Relaxed structures: Im-3m Mo(111) on R-3m Bi2Te2Se(0001)

1 cell of Mo(111) on 1 of Bi2Te2Se(0001), with [1-10] along [1-210]; the film is strained by −3.3% and −3.3% in the plane and +3.1% along its normal. The learned potential PET-MAD placed the film on the substrate, for up to three pairs of terminations. DFT then relaxed up to 6 Å on each side of the interface, with the rest of the substrate held and the rest of the film rigid, and the same atoms of each slab alone.

The strained slab of Im-3m Mo(111) alone (Mo13), relaxed in r2SCAN+rVV10:
13
Lattice="4.3063 0 0 -2.1532 3.7294 0 0 0 24" pbc="T T F"
Mo 2.143 1.239 6.615
Mo 2.14 3.727 7.375
Mo 0 2.476 8.159
Mo 2.138 1.241 9.167
Mo 2.139 3.727 10.082
Mo -0.013 2.483 11.055
Mo 2.131 1.246 11.995
Mo 4.285 0.001 12.968
Mo -0.021 2.488 13.881
Mo 2.133 1.243 14.819
Mo 4.288 0 15.814
Mo -0.017 2.487 16.63
Mo 2.137 1.242 17.375
